Relaxed point defects in ZrTh2N4 (Pbam)

Each is one defect in a periodic cell, named by the atoms that it adds and removes. Nearby atoms may have rearranged, and its site needn't be the most stable one. Unless it was free, the lattice is the bulk crystal's, which may come from another functional.

One N vacancy (N47Th24Zr12), relaxed in r2SCAN:
83
Lattice="5.9609 -10.2661 0 5.9609 10.2661 0 -5.9609 0 10.4516" pbc="T T T"
N 3.836 -3.111 0.006
N 6.814 -2.034 0.008
Zr 5.983 -0.006 0.013
N 5.157 2.035 0.001
N 2.182 3.096 0.02
N 8.135 3.105 0.003
Zr 3.011 5.137 0.009
N 6.848 8.273 0.035
Th 6.416 -6.914 1.742
N 4.479 -5.552 1.742
N 7.528 -4.749 1.742
Th 5.612 -3.402 1.742
Th 2.663 -1.864 1.742
Th 8.56 -1.751 1.742
N 4.509 -0.354 1.742
N 10.537 -0.409 1.742
N 7.452 0.393 1.742
Th 9.417 1.763 1.742
Th 3.536 1.861 1.742
Th 6.445 3.404 1.742
N 4.45 4.74 1.742
N 7.529 5.561 1.742
Th 5.576 6.943 1.742
N 0.888 -1.993 3.449
N 2.174 -7.161 3.481
Zr 3.015 -5.145 3.502
N 3.836 -3.111 3.478
N 6.814 -2.034 3.476
Zr 5.983 -0.006 3.471
N -0.815 2.003 3.514
N 5.157 2.035 3.483
N 2.182 3.096 3.464
Zr 3.011 5.137 3.475
N 3.843 7.171 3.495
Zr -0.111 -0.052 3.646
N 4.442 -5.54 5.226
N 1.547 -4.736 5.223
Th -0.401 -3.39 5.238
Th 5.544 -3.366 5.225
Th 2.56 -1.76 5.224
N -1.458 -0.393 5.222
N 4.513 -0.4 5.206
N 7.408 0.395 5.231
Th 3.39 1.753 5.204
Th 0.427 3.359 5.224
Th 6.378 3.361 5.222
N 4.449 4.741 5.223
N 1.541 5.533 5.225
Th 2.561 8.469 5.225
Th 3.384 -8.469 5.252
N 1.431 0.391 5.258
Zr 5.989 0.013 6.903
N 5.122 2.032 6.947
N 2.148 -7.161 6.978
Zr 2.976 -5.128 6.98
N -2.135 -3.105 6.96
N 3.826 -3.105 6.976
N 0.838 -2.033 6.98
Zr 0.028 0.013 7.033
N -0.839 2.032 6.989
N 2.148 3.105 6.958
Zr 2.976 5.138 6.956
N 0.838 8.233 6.955
Th 0.427 -6.907 8.712
N -1.519 -5.54 8.71
N 1.541 -4.733 8.71
Th -0.417 -3.366 8.71
Th -3.401 -1.76 8.712
Th 2.561 -1.797 8.711
N -1.448 -0.4 8.729
N 4.503 -0.393 8.713
N -4.53 0.391 8.677
N 1.447 0.395 8.704
Th -2.571 1.753 8.732
Th 3.384 1.797 8.683
Th 0.417 3.361 8.713
N -1.512 4.741 8.713
N 1.547 5.53 8.712
Th -0.401 6.876 8.698
Zr 5.85 -0.052 10.289
N -0.815 -8.263 10.422
Zr -2.946 -5.145 10.433
N 3.843 -3.095 10.441
